Relaxed surfaces of LiSb2Te4 (R-3m)

Miller indices refer to the conventional cell with roughly a = 4.2 Å, c = 41.0 Å. A slab's termination, or an adsorbate's site, needn't be the most stable one. Unless it was free, the lattice is the bulk crystal's, which may come from another functional.

A (0001) slab (LiSb2Te4), relaxed in r2SCAN+rVV10:
7
Lattice="4.1851 0 0 -2.0926 3.6244 0 0 0 25.0119" pbc="T T F"
Te 0 0 7.146
Sb 0 2.416 8.897
Te 2.093 1.208 10.816
Li 0 0 12.506
Te 0 2.416 14.196
Sb 2.093 1.208 16.115
Te 0 0 17.866
